Relaxed surfaces of Sc8Li8Si16KBa15 (P1)

Miller indices refer to the conventional cell with roughly a = 13.4 Å, b = 13.5 Å, c = 8.9 Å, alpha = 67.8°, beta = 67.8°, gamma = 90.0°. A slab's termination, or an adsorbate's site, needn't be the most stable one. Unless it was free, the lattice is the bulk crystal's, which may come from another functional.

A (001) slab (30 Ba, 2 K, 16 Li, 16 Sc and 32 Si atoms), relaxed in r2SCAN+rVV10 with the first 32 atoms held:
96
Lattice="13.452 0 0 -0.0019 13.5089 0 0 0 28.4942" pbc="T T F"
Si 11.655 10.112 11.867
Si 4.944 3.378 11.973
Si 11.65 3.395 11.958
Si 1.755 6.757 11.995
Si 8.524 6.759 12
Si 4.954 10.128 11.968
Si 1.766 13.503 11.984
Si 8.51 13.503 11.98
Ba 8.201 3.393 13.05
Ba 1.436 3.379 13.073
Ba 5.275 6.763 13.061
Ba 11.931 6.818 13.074
Ba 1.389 10.126 13.096
Ba 8.267 10.114 13.061
Ba 11.95 13.439 13.086
Ba 5.265 13.497 13.074
Ba 4.837 3.382 15.44
Ba 11.54 3.382 15.422
Ba 1.887 6.752 15.445
Ba 4.843 10.122 15.428
K 11.533 10.121 15.398
Ba 1.894 13.507 15.442
Ba 8.618 6.781 15.485
Ba 8.611 13.479 15.458
Si 5.135 0.007 16.543
Si 11.841 0.05 16.519
Si 1.589 3.385 16.525
Si 8.284 3.374 16.546
Si 1.615 10.121 16.539
Si 8.214 10.131 16.538
Si 5.132 6.743 16.552
Si 11.851 6.702 16.556
K 8.261 6.744 7.71
Ba 1.548 0.005 7.972
Ba 8.25 0.008 7.953
Ba 5.205 3.414 8.007
Ba 11.913 3.387 7.976
Ba 1.549 6.747 7.963
Ba 5.198 10.093 7.986
Ba 11.913 10.121 7.963
Si 11.694 0.01 9.023
Si 8.468 10.196 9.035
Si 8.478 3.313 9.081
Si 1.763 3.368 9.069
Si 11.738 6.744 9.062
Si 4.858 6.755 9.06
Si 1.767 10.139 9.051
Si 4.938 13.507 9.066
Li 6.79 5.17 10.402
Li 6.782 8.363 10.402
Sc 10.034 8.418 10.416
Sc 3.356 1.686 10.535
Li 6.73 1.668 10.497
Sc 10.099 1.682 10.518
Li 13.436 1.68 10.503
Sc 3.343 5.065 10.547
Sc 10.047 5.088 10.457
Li 13.434 5.078 10.504
Sc 3.341 8.449 10.545
Li 13.439 8.438 10.476
Sc 3.354 11.813 10.534
Li 6.728 11.82 10.492
Sc 10.086 11.826 10.477
Li 13.44 11.817 10.475
Li 10.115 8.512 17.948
Sc 13.411 8.456 17.932
Li 10.107 11.753 17.939
Sc 13.405 11.802 17.914
Li 3.352 1.69 18.011
Sc 6.71 1.686 18.003
Li 10.081 1.696 18.007
Sc 13.443 1.693 17.969
Li 10.085 5.047 18.017
Li 3.352 5.065 18.018
Sc 6.71 5.061 18.007
Sc 13.448 5.057 17.986
Li 3.345 8.446 18.013
Sc 6.697 8.44 18.013
Li 3.344 11.806 18.006
Sc 6.697 11.821 18.009
Si 1.569 6.767 19.443
Si 1.564 13.492 19.422
Si 5.117 3.373 19.484
Si 11.854 3.37 19.467
Si 8.309 6.754 19.465
Si 5.106 10.131 19.49
Si 11.862 10.135 19.481
Si 8.307 13.505 19.461
Ba 1.798 3.37 20.531
Ba 8.55 3.371 20.544
Ba 4.868 6.759 20.546
Ba 11.621 6.772 20.508
Ba 1.774 10.133 20.514
Ba 8.555 10.132 20.526
Ba 4.858 13.499 20.543
Ba 11.621 13.487 20.503

A (001) slab (30 Ba, 2 K, 16 Li, 16 Sc and 32 Si atoms), relaxed in r2SCAN+rVV10 with the first 40 atoms held:
96
Lattice="13.452 0 0 -0.0019 13.5089 0 0 0 30.7711" pbc="T T F"
Ba 1.436 3.379 13.048
Ba 8.201 3.393 13.025
Ba 5.275 6.763 13.036
Ba 11.931 6.818 13.049
Ba 8.267 10.114 13.036
Ba 5.265 13.497 13.049
Ba 1.389 10.126 13.072
Ba 11.95 13.439 13.062
Ba 4.837 3.382 15.415
Ba 11.54 3.382 15.398
Ba 1.887 6.752 15.42
Ba 4.843 10.122 15.403
K 11.533 10.121 15.373
Ba 1.894 13.507 15.417
Ba 8.611 13.479 15.433
Ba 8.618 6.781 15.46
Si 5.135 0.007 16.519
Si 11.841 0.05 16.495
Si 1.589 3.385 16.5
Si 8.284 3.374 16.522
Si 5.132 6.743 16.527
Si 11.851 6.702 16.531
Si 1.615 10.121 16.514
Si 8.214 10.131 16.514
Sc 13.442 1.694 17.942
Li 10.124 8.518 17.911
Sc 13.416 8.455 17.929
Li 10.117 11.764 17.912
Sc 13.403 11.802 17.89
Li 3.35 1.689 17.967
Sc 6.712 1.681 17.996
Li 10.088 1.685 17.979
Li 10.089 5.046 17.982
Sc 0.002 5.059 17.981
Li 3.341 5.055 17.992
Sc 6.71 5.06 17.995
Sc 6.697 8.442 18.003
Li 3.335 8.455 17.988
Li 3.344 11.808 17.963
Sc 6.698 11.824 18.003
Ba 1.564 0.009 7.944
Ba 8.248 0.011 7.959
Ba 11.904 3.421 7.975
Ba 5.269 3.491 7.995
Ba 1.571 6.744 7.963
Ba 5.254 10.021 7.964
Ba 11.909 10.089 7.962
Si 4.944 0 9.05
Si 11.712 0.013 9.007
Si 1.772 10.139 9.038
Si 8.46 3.26 9.143
Si 1.768 3.37 9.058
Si 11.808 6.744 9.123
Si 4.809 6.758 9.108
Si 8.444 10.258 9.089
Li 6.884 5.291 10.27
Li 6.841 8.288 10.305
Sc 10.015 5.114 10.411
Sc 9.987 8.384 10.351
Li 0 11.816 10.447
Sc 3.365 1.687 10.511
Li 6.717 1.653 10.49
Sc 10.123 1.677 10.519
Li 13.447 1.683 10.476
Li 0.002 5.076 10.498
Li 0.011 8.436 10.468
Sc 3.365 11.812 10.507
Li 6.715 11.836 10.481
Sc 10.109 11.834 10.47
Sc 3.343 5.055 10.562
Sc 3.338 8.46 10.559
Si 11.66 10.079 11.808
Si 11.66 3.422 11.921
Si 4.953 3.361 11.971
Si 1.744 6.757 12.001
Si 8.545 6.763 12.044
Si 4.968 10.14 11.959
Si 1.759 13.501 11.961
Si 8.523 13.501 11.987
Si 11.854 3.367 19.436
Si 1.578 6.766 19.423
Si 8.304 13.505 19.442
Si 5.116 3.371 19.457
Si 8.306 6.754 19.456
Si 5.105 10.132 19.467
Si 11.863 10.138 19.453
Si 1.556 13.493 19.481
Ba 11.524 13.49 20.43
Ba 1.815 3.437 20.49
Ba 8.552 3.384 20.532
Ba 4.878 6.758 20.537
Ba 11.611 6.771 20.496
Ba 1.792 10.07 20.469
Ba 8.557 10.119 20.516
Ba 4.913 13.503 20.518
K 1.362 13.489 22.98
